Relaxed structures from a DFT study of randomly placed interstitial O atoms in PtSi (Pnma); 6.0 per 100 lattice sites

They can include metastable forms, forms that only their symmetry keeps from distorting, and reference structures, such as a clean host or a free molecule. Many lattices were held, and may come from another functional. Learned potentials proposed many of the starting structures, and made any amorphous part.

A periodic cell (12 O, 100 Pt and 100 Si atoms), relaxed in PBEsol with the lattice free:
212
Lattice="5.5698 3.5599 -12.1027 11.2962 7.3187 6.1847 5.6483 -14.5851 -0.0668" pbc="T T T"
Si 7.316 -0.838 -11.561
Pt 11.037 -9.837 -11.283
Pt 11.237 -6.368 -10.959
Pt 8.312 -2.693 -10.278
Pt 8.315 0.939 -10.207
Pt 8.275 4.495 -10.212
Pt 8.43 -6.158 -10.113
Si 10.217 -8.213 -9.668
Si 10.227 -4.524 -9.632
Si 10.171 -0.954 -9.64
Si 10.174 2.711 -9.54
Si 10.264 6.343 -9.367
Si 12.138 -2.834 -8.816
O 5.53 3.237 -8.768
Si 12.188 0.774 -8.651
Si 12.314 -10.143 -8.565
Si 12.27 -6.471 -8.569
Si 6.623 -2.963 -8.63
O 5.434 -0.125 -8.617
Si 12.19 4.315 -8.525
Si 17.883 -6.553 -8.32
Si 6.848 0.748 -8.321
Pt 13.991 2.346 -8.203
Pt 8.418 -8.083 -8.025
Pt 14.092 -4.6 -7.877
Pt 8.478 -4.517 -7.859
Pt 14.121 -8.222 -7.844
Pt 8.528 -0.896 -7.846
Pt 14.094 -0.788 -7.79
Pt 8.537 2.89 -7.768
Pt 14.135 6.364 -7.525
Pt 11.292 -4.568 -7.434
Pt 11.315 -1.136 -7.397
Pt 11.274 -8.377 -7.347
Pt 16.855 -0.915 -7.224
Pt 11.232 2.481 -7.201
Pt 16.885 2.707 -7.147
Pt 5.81 -1.558 -6.981
Pt 11.342 6.034 -7.022
Pt 16.85 -4.991 -6.809
Pt 5.993 2.321 -6.814
Si 9.435 -9.983 -6.703
Si 15.27 4.434 -6.653
Si 9.376 -6.414 -6.559
Si 9.453 -2.787 -6.56
Si 15.112 -2.759 -6.604
Si 15.031 -6.467 -6.485
Si 9.367 0.909 -6.5
Si 15.099 0.954 -6.511
O 19.776 -0.097 -6.427
Si 9.422 4.59 -6.347
Si 15.003 8.111 -6.27
Si 3.874 1.484 -6.249
O 14.003 3.685 -5.836
Si 7.354 -8.14 -5.739
Si 12.989 -8.19 -5.559
Si 7.396 -4.668 -5.613
Si 13.113 -4.543 -5.613
Si 13.095 -0.929 -5.641
Si 18.755 -4.517 -5.54
Si 7.571 -1.052 -5.483
Si 18.546 -0.798 -5.471
Si 12.804 2.565 -5.44
Si 18.624 2.772 -5.414
Pt 11.354 -6.224 -5.337
Si 7.571 2.737 -5.251
Si 13.05 6.38 -5.305
Pt 11.252 0.487 -5.083
Pt 11.166 -10.174 -4.982
Pt 5.472 -6.572 -4.976
Pt 11.284 -2.899 -5.011
Pt 5.685 0.281 -5.011
Pt 16.863 8.385 -4.994
Pt 5.535 -3.194 -4.868
Pt 16.854 -2.875 -4.875
Pt 16.887 0.863 -4.839
Pt 16.875 4.598 -4.779
Pt 16.833 -6.702 -4.711
Pt 11.109 4.194 -4.643
Pt 8.334 -9.868 -4.469
Pt 8.263 -6.43 -4.282
Pt 8.431 -2.945 -4.252
Pt 14.071 -2.6 -4.304
Pt 14.072 -6.314 -4.205
Pt 19.617 -2.562 -4.224
Pt 14.099 0.973 -4.206
Pt 8.55 0.851 -4.11
Pt 2.716 1.338 -4.077
Pt 8.3 4.69 -4.029
Pt 14.043 4.657 -3.973
Pt 13.994 8.332 -3.994
Si 10.163 -4.746 -3.734
Si 21.26 -4.403 -3.736
Si 15.927 -4.675 -3.567
Si 4.663 -1.188 -3.566
Si 10.235 -1.149 -3.61
Si 15.733 6.498 -3.609
Si 4.562 -4.78 -3.496
Si 15.87 -0.974 -3.55
Si 15.86 2.739 -3.474
Si 4.533 2.785 -3.515
O 11.244 -7.273 -3.448
Si 10.121 2.511 -3.364
O 5.733 1.646 -3.331
Si 10.255 6.168 -3.301
Si 10.461 -8.736 -3.219
Si 6.53 -9.945 -2.798
Si 12.237 0.413 -2.827
Si 12.245 -2.809 -2.686
Si 6.667 -13.491 -2.558
Si 6.55 -6.407 -2.566
Si 6.574 -2.826 -2.611
Si 17.857 -2.744 -2.56
Si 17.839 0.817 -2.511
O 11.345 1.758 -2.462
Si 12.406 -6.544 -2.402
Si 17.861 -6.454 -2.437
Si 12.262 4.465 -2.352
Si 12.397 -10.013 -2.232
Si 6.817 0.958 -2.248
Pt 8.466 -8.539 -2.062
Pt 14.087 -4.293 -2.089
Pt 8.415 -1.207 -2.057
Pt 13.948 6.212 -1.993
Pt 8.44 -4.825 -1.877
Pt 2.904 -0.803 -1.864
Pt 19.595 -4.373 -1.807
Pt 14.091 -0.767 -1.84
Pt 8.675 -11.757 -1.749
Pt 14.174 -8.167 -1.701
Pt 14.181 2.819 -1.743
Pt 8.466 2.591 -1.578
Pt 11.234 -4.625 -1.485
Pt 5.83 -11.64 -1.372
Pt 5.61 -8.226 -1.296
Pt 16.822 -4.602 -1.206
Pt 5.587 -4.519 -1.186
Pt 11.228 -1.096 -1.229
Pt 16.872 -1.022 -1.2
Pt 5.626 -0.843 -1.19
Pt 16.958 2.518 -1.144
Pt 11.304 6.321 -0.949
Pt 11.439 -8.215 -0.779
Pt 5.743 2.901 -0.763
Si 9.448 -6.67 -0.701
Pt 11.222 3.035 -0.702
Si 3.712 -6.276 -0.577
Si 9.442 -2.916 -0.612
Si 14.994 -2.683 -0.552
Si 15.258 -6.32 -0.548
Si 3.788 -2.665 -0.539
Si 9.583 0.695 -0.464
Si 3.91 0.97 -0.467
Si 15.037 0.967 -0.461
Si 9.623 -10.018 -0.364
Si 15.057 4.6 -0.431
O 14.308 7.365 -0.356
Si 9.427 4.545 -0.232
Si 7.478 -8.671 0.176
Si 7.451 -1.349 0.217
O 14.03 -5.586 0.347
Si 12.889 -4.354 0.303
Si 7.342 -4.768 0.422
Si 7.448 -11.877 0.46
O 8.333 -7.275 0.473
Si 18.634 -4.4 0.478
Si 13.005 -0.857 0.49
Si 1.794 -0.805 0.526
O 8.41 -0.029 0.557
Si 13.168 2.826 0.574
Si 13.141 6.654 0.705
Si 13.205 -8.404 0.809
Si 7.414 2.58 0.818
Pt 11.071 -5.954 0.974
Pt 5.448 -6.273 1.053
Pt 16.78 -2.774 1.11
Pt 16.975 -6.343 1.232
Pt 5.512 -2.638 1.163
Pt 11.156 -2.575 1.196
Pt 5.497 1.018 1.346
Pt 11.303 0.963 1.272
Pt 11.263 -9.863 1.525
Pt 11.272 4.628 1.452
Pt 8.336 -3.027 1.673
Pt 13.978 -2.674 1.81
Pt 8.439 -10.176 1.885
Pt 14.037 0.982 1.91
Pt 14.054 4.747 1.889
Pt 14.312 -6.804 2.083
Pt 8.455 4.267 2.097
Pt 8.574 -6.026 2.217
Pt 8.626 1.191 2.417
Si 10.244 -7.891 2.482
Si 15.777 -0.985 2.536
Si 15.962 -4.546 2.596
Si 10.292 -4.353 2.57
Si 10.332 -0.811 2.614
Si 10.394 2.785 2.705
Si 10.431 6.392 2.738
Si 12.296 -5.997 3.021
Si 12.313 -2.691 3.539
O 11.452 -7.328 3.552
Si 12.317 0.978 3.612
Si 12.36 4.709 3.685
Pt 14.036 -4.791 3.891
Pt 14.271 -8.475 4.302
Pt 14.089 -0.769 4.261
Pt 14.087 2.872 4.276
Pt 11.433 6.624 4.934
Pt 11.371 2.826 4.966
Si 15.042 -6.426 5.374
Si 15.091 -2.269 5.894

A periodic cell (12 O, 100 Pt and 100 Si atoms), relaxed in PBEsol with the lattice free:
212
Lattice="-5.7779 3.7666 12.2334 11.254 -7.2086 5.8747 11.3269 10.93 0.0037" pbc="T T T"
Si 7.233 6.264 0.819
Pt 11.426 8.404 1.236
Pt 5.54 4.684 1.308
Pt 14.221 8.347 1.835
Pt 2.738 1.055 2.076
Pt 8.352 4.047 2.182
Pt 8.257 7.702 2.332
Si 10.457 2.919 2.366
Si 10.335 6.461 2.429
Si 4.597 -0.712 2.484
Si 4.555 2.803 2.588
Si 10.258 10.009 2.581
Si 12.351 4.659 3.349
Si 6.707 -2.6 3.479
Si 0.873 0.907 3.523
Si 6.614 1.068 3.503
Si 12.362 8.299 3.479
Si 6.579 4.575 3.612
Si 6.472 8.298 3.684
Pt 8.471 -0.84 3.852
Pt 8.798 1.985 3.855
Pt 2.852 -0.887 4.209
Pt 14.231 2.954 4.202
Pt 14.208 6.517 4.159
Pt 2.746 2.823 4.3
Pt 8.556 5.946 4.334
Pt 8.488 9.803 4.252
Pt 11.403 -0.989 4.635
Pt 11.401 6.428 4.631
Pt 0.006 2.762 4.734
Pt 11.467 2.864 4.684
Pt 5.647 -0.801 4.811
Pt 5.518 2.87 4.829
Pt 16.995 2.907 4.787
Pt 5.553 6.408 4.819
Pt 16.983 6.524 4.809
Pt 11.364 10.058 4.891
Si 9.633 -2.629 5.21
Si 20.686 4.599 5.446
Si 3.726 0.96 5.498
Si 15.129 1.114 5.507
Si 9.655 4.277 5.479
Si 15.082 4.726 5.526
Si 9.364 7.938 5.472
Si 9.452 0.568 5.593
Si 3.719 4.625 5.597
Si 15.146 8.282 5.561
O 8.561 3.036 5.836
Si 9.488 11.497 5.816
O 8.431 -2.255 6.332
O 19.729 1.477 6.262
Si 13.11 -4.495 6.378
Si 13.177 -0.844 6.425
Si 18.661 6.123 6.413
Si 7.297 -1 6.479
Si 1.785 -0.883 6.532
Si 18.608 2.713 6.5
Si 13.113 2.821 6.47
Si 7.399 6.152 6.471
Si 1.731 6.423 6.538
Si 13.148 6.453 6.461
Si 7.413 9.656 6.458
Si 1.806 2.825 6.552
Pt 11.451 0.771 6.727
Si 7.178 2.909 6.761
Pt 0.077 4.487 6.829
Pt 11.248 7.912 6.846
Pt 11.393 -2.696 6.979
Pt 5.535 1.215 7.034
Pt 5.567 7.975 6.951
Pt 11.193 -6.24 7.076
Pt 11.236 4.825 7.147
Pt 0.084 1.085 7.166
Pt 16.813 1.19 7.203
Pt 5.479 4.736 7.246
Pt 16.767 4.736 7.192
Pt 5.498 -2.494 7.308
Pt 14.084 -2.653 7.785
Pt 8.348 0.594 7.767
Pt 19.656 4.356 7.796
Pt 8.297 7.842 7.813
Pt 2.815 0.976 7.874
Pt 14.062 1.012 7.86
Pt 13.993 4.62 7.875
Pt 2.594 8.183 7.943
Pt 14.022 8.248 7.885
Pt 8.168 11.337 7.879
Pt 2.723 4.663 7.978
Pt 8.16 -3.466 8.093
Si 10.334 -0.875 8.266
Pt 8.21 4.547 8.25
Si 10.303 -4.397 8.376
O 11.176 2.002 8.42
Si -0.957 2.907 8.38
Si 15.823 -0.763 8.466
Si 4.528 -0.672 8.509
Si 4.462 2.899 8.569
Si 15.781 2.905 8.56
O -0.23 5.721 8.602
Si 10.127 6.448 8.569
Si 4.474 6.53 8.618
Si 15.892 6.53 8.592
O 11.015 9.201 8.564
O 5.641 9.148 8.708
Si 10.257 3.372 8.818
Si 4.686 10.498 8.878
Si 10.215 10.656 8.863
Si 12.242 -2.61 9.345
Si 6.504 1.52 9.317
O 5.74 0.041 9.517
Si 12.243 1.246 9.533
Si 17.829 4.682 9.544
Si 12.256 8.544 9.549
Si 6.555 -2.617 9.604
Si 0.972 1.107 9.556
Si 12.271 4.893 9.574
Si 0.942 5.02 9.659
Si 6.87 8.46 9.701
Si 6.526 12.181 9.742
Si 6.43 4.812 9.753
Pt 8.642 -1.392 9.942
Pt -2.634 2.211 9.877
Pt 8.61 2.139 9.95
Pt 14.045 -0.813 10.138
Pt 2.773 10.29 10.068
Pt 2.726 -0.829 10.192
Pt 2.682 2.767 10.229
Pt 13.993 2.81 10.202
Pt 14.073 6.451 10.176
Pt 8.459 -4.987 10.299
Pt 8.398 6.403 10.415
Pt 2.773 6.52 10.353
Pt 8.329 10.219 10.474
Pt 11.332 -0.691 10.621
Pt -0.053 3.151 10.749
Pt 11.241 6.84 10.837
Pt 16.8 2.949 10.872
Pt 5.401 3.003 10.949
Pt 5.582 6.799 10.928
Pt 11.266 3.288 11.02
Pt 16.869 6.616 10.953
Pt 11.289 10.415 11.136
Pt 5.357 -1.047 11.246
Pt 0.045 6.926 11.229
Pt 5.533 10.451 11.231
Si 9.364 -3.008 11.452
Si 9.568 0.662 11.479
Si 14.895 1.019 11.539
Si 15.019 4.686 11.522
Si 3.897 8.565 11.477
Si 3.905 12.167 11.518
Si 3.708 1.004 11.571
Si -1.76 4.748 11.555
Si 3.692 4.682 11.632
Si 14.976 8.252 11.605
Si 9.387 8.384 11.629
O 8.33 3.391 11.739
O -2.926 3.528 11.7
Si 9.391 4.703 11.748
Si 9.526 11.983 11.763
Si 7.468 -1.377 12.16
O 8.375 -0.016 12.511
Si 1.636 2.779 12.475
Si 18.715 6.078 12.463
Si 12.969 6.628 12.502
Si 1.772 -0.732 12.573
Si 13.053 2.924 12.59
O 2.746 9.085 12.57
Si 7.381 6.607 12.676
Si 7.12 2.973 12.838
Si 1.779 6.384 12.758
Si 7.431 10.301 12.766
Si -4.03 3.07 12.881
Pt 5.576 4.872 13.234
Pt 16.699 4.886 13.245
Pt 5.394 1.18 13.257
Pt 11.06 1.491 13.269
Pt 5.659 8.518 13.28
Pt 11.164 8.514 13.301
Pt 5.436 -2.504 13.43
Pt -0.128 1.287 13.415
Pt -0.246 4.89 13.392
Pt 11.146 4.956 13.36
Pt 8.195 -3.065 13.727
Pt 2.609 4.408 13.769
Pt 13.919 4.84 13.777
Pt 13.956 8.401 13.841
Pt 2.615 1.009 13.91
Pt 8.423 8.438 14.042
Pt 8.37 4.94 14.212
Pt 8.335 1.419 14.315
Si 4.488 -0.67 14.619
Si 4.554 2.996 14.566
Si 10.118 3.155 14.689
Si 15.865 6.65 14.653
Si 10.173 6.712 14.687
Si 10.188 10.295 14.688
Si 10.175 -0.094 14.906
Si 6.416 0.965 15.535
Si 6.631 -2.544 15.578
Si 12.261 1.358 15.614
Si 12.246 4.889 15.641
Si 12.193 8.467 15.625
Si 6.499 4.734 15.654
Pt 13.98 6.708 16.058
Pt 2.693 -0.74 16.288
Pt 8.297 -0.737 16.295
Pt 8.445 3.1 16.469
Pt 5.459 -0.787 16.97
Pt 11.29 3.138 17.021
Pt 16.753 6.748 17.006
Si 9.308 1.137 17.652

A periodic cell (12 O, 100 Pt and 100 Si atoms), relaxed in PBEsol with the lattice free:
212
Lattice="-11.2497 -3.6851 -6.1192 -5.5949 7.4283 12.1452 -0.0495 14.6311 -5.9591" pbc="T T T"
Pt -8.486 12.062 -10.157
O -11.186 7.238 -9.548
Si -10.188 4.583 -8.619
Si -10.218 11.956 -8.492
Si -10.202 7.985 -8.383
Pt -8.372 6.425 -7.859
Pt -8.434 10.269 -7.725
Pt -11.208 -0.729 -7.284
Pt -11.185 9.895 -7.304
Pt -11.198 2.83 -7.232
Pt -11.331 13.709 -7.208
Pt -5.671 10 -7.143
Pt -5.561 13.591 -7.133
Pt -11.18 6.129 -6.977
Si -13.001 11.531 -6.792
Si -7.381 4.549 -6.574
Si -7.468 8.272 -6.504
Si -7.403 11.88 -6.368
O -8.489 13.139 -6.252
Si -9.437 2.872 -5.598
Si -3.95 9.909 -5.584
Si -9.441 -0.775 -5.515
Si -9.388 6.391 -5.483
Si -9.515 10.003 -5.505
Si -3.802 13.542 -5.458
Si -9.727 13.556 -5.195
Pt -11.333 11.753 -5.063
Pt -11.212 -2.554 -4.974
Pt -0.066 12.252 -4.995
Pt -11.303 0.896 -4.898
Pt -11.303 4.477 -4.753
Pt -5.683 4.607 -4.816
Pt -11.278 8.176 -4.825
Pt -5.744 8.274 -4.781
Pt -5.715 11.918 -4.767
Pt -8.511 1.162 -4.282
Pt -2.944 11.496 -4.259
Pt -8.46 4.612 -4.192
Pt -14.125 15.435 -4.194
Pt -8.513 15.437 -4.163
Pt -8.516 8.201 -4.145
Pt -2.874 15.306 -4.11
Pt -8.54 11.527 -3.962
Pt -14.134 11.869 -4.006
Pt -2.999 7.694 -3.777
Si -12.476 13.582 -3.721
Si -12.245 2.657 -3.56
Si -1.258 9.838 -3.624
Si -12.278 -0.945 -3.538
Si -6.561 -0.883 -3.464
Si -6.629 2.786 -3.472
Si -12.228 6.353 -3.477
Si -6.647 6.403 -3.468
Si -12.216 10.056 -3.505
Si -6.653 13.7 -3.481
Si -0.833 13.883 -3.544
Si -6.634 10.051 -3.398
Si -10.336 0.913 -2.59
Si -10.233 15.913 -2.578
Si -4.606 0.832 -2.468
Si -10.243 4.595 -2.493
Si -4.645 11.926 -2.516
O -11.348 13.221 -2.527
Si -4.651 4.574 -2.433
Si -4.771 8.25 -2.388
Si -10.282 8.329 -2.422
Si -10.251 11.94 -2.428
Si -4.699 15.596 -2.45
Pt -8.443 -0.477 -2.179
Pt -2.578 13.193 -2.103
Pt -14.306 13.611 -2.017
Pt -8.443 2.862 -1.874
Pt -13.994 9.866 -1.891
Pt -8.418 13.441 -1.914
Pt -2.777 2.606 -1.762
Pt -13.974 6.216 -1.775
Pt -8.417 6.343 -1.836
Pt -2.757 9.773 -1.764
Pt -8.372 9.779 -1.677
Pt -2.855 17.045 -1.715
Pt -2.763 6.131 -1.622
Pt -11.259 2.691 -1.262
Pt -5.572 2.623 -1.217
Pt -5.686 13.832 -1.166
Pt -5.617 6.435 -1.074
Pt -11.178 6.495 -1.149
Pt -5.539 10.196 -1.097
Pt -11.224 10.29 -1.103
Pt -11.097 14.645 -0.878
Si -13.19 11.877 -0.681
Si -13.28 15.321 -0.693
Si -13.052 0.732 -0.601
Si -7.394 0.987 -0.587
Si -13.064 4.348 -0.624
Si -1.737 0.828 -0.467
Si -7.466 4.565 -0.487
Si -12.937 8.187 -0.513
Si -1.65 11.609 -0.518
Si -7.389 11.768 -0.49
Si -7.465 15.382 -0.534
Si -1.853 4.393 -0.367
Si -1.82 8.068 -0.375
Si -7.433 8.078 -0.34
Si -3.739 13.077 0.036
Si -15.142 13.39 0.228
Si -9.43 13.238 0.313
Si -9.45 2.609 0.421
Si -15.03 10.008 0.419
O -2.881 14.457 0.367
Si -3.827 2.545 0.542
O -14.204 3.786 0.546
Si -9.402 6.232 0.517
Si -15.066 6.49 0.465
Si -3.84 6.216 0.573
Si -3.77 9.882 0.578
Si -9.413 9.995 0.581
O -8.54 14.666 0.606
O -14.263 14.783 0.62
Si -3.861 17.29 0.596
Si -9.426 17.533 0.572
Si -15.004 17.603 0.638
Pt -11.233 4.369 0.847
Pt -11.62 12.639 0.845
Pt -5.603 4.314 0.904
Pt -5.651 0.831 1.111
Pt -11.277 0.884 1.106
Pt -5.572 12.087 1.166
Pt -5.783 15.818 1.195
Pt -5.676 8.444 1.259
Pt -11.331 8.534 1.261
Pt -11.345 16.094 1.359
Pt -8.463 4.286 1.803
Pt -14.141 11.777 1.766
Pt -8.506 19.387 1.832
Pt -2.873 4.317 1.901
Pt -8.548 8.03 1.907
Pt -2.899 8.007 1.932
Pt -14.117 8.187 1.878
Pt -2.793 11.636 1.879
Pt -8.308 11.769 1.859
Pt -13.806 5.034 2.187
Pt -8.47 15.979 2.217
Pt -14.027 16.015 2.305
Si -6.565 2.666 2.479
Si -12.254 2.801 2.468
Si -12.36 10.251 2.5
Si -6.651 13.874 2.496
Si -12.304 14.157 2.515
O -11.081 5.622 2.558
Si -6.548 10.233 2.585
O -11.185 11.436 2.602
Si -6.652 17.644 2.552
O -5.738 5.571 2.653
Si -12.313 17.73 2.709
Si -12.209 6.845 2.827
Si -6.617 6.96 2.925
Si -15.885 5.35 3.099
Si -4.565 12.094 3.435
Si -15.864 8.483 3.529
Si -4.805 15.617 3.474
Si -4.607 4.684 3.557
Si -10.028 4.763 3.597
Si -10.232 8.435 3.646
Si -10.34 15.727 3.57
Si -10.268 19.316 3.609
Si -4.581 8.436 3.684
Si -10.026 11.927 3.709
Si -4.583 19.379 3.691
Pt -2.811 6.13 4.095
Pt -8.472 17.83 4.149
Pt -8.298 2.617 4.211
Pt -8.416 10.116 4.233
Pt -13.991 10.166 4.205
Pt -8.395 13.791 4.195
Pt -13.917 2.689 4.261
Pt -8.49 6.413 4.31
Pt -14.012 6.507 4.417
Pt -11.121 3.089 4.794
Pt -5.577 10.491 4.801
Pt -5.559 3.037 4.877
Pt -11.201 13.818 4.859
Pt -5.585 13.831 4.899
Pt -5.764 17.541 4.895
Pt -11.275 6.803 5.14
Pt -5.692 6.896 5.169
Pt -11.195 10.138 5.169
Pt -5.555 21.181 5.152
Si -7.212 15.673 5.326
Si -12.977 4.627 5.538
Si -7.379 4.631 5.524
Si -7.595 8.359 5.616
Si -7.449 12.038 5.595
Si -13.041 8.443 5.668
Si -7.455 19.324 5.674
Si -3.771 6.05 6.314
O -8.531 16.033 6.294
Si -9.437 6.573 6.603
Si -9.588 13.802 6.616
Si -9.405 10.235 6.692
Pt -5.846 9.005 7.092
Pt -11.256 4.811 7.25
Pt -5.672 4.957 7.303
Pt -5.651 12.179 7.274
Pt -5.65 15.627 7.279
Pt -11.259 8.395 7.455
Pt -8.462 8.344 7.967
Pt -8.481 12.054 8.008
Si -6.64 6.804 8.431
Si -6.739 10.455 8.687
Si -6.576 13.883 8.725
O -5.349 7.519 9.321
Pt -8.291 6.529 10.248
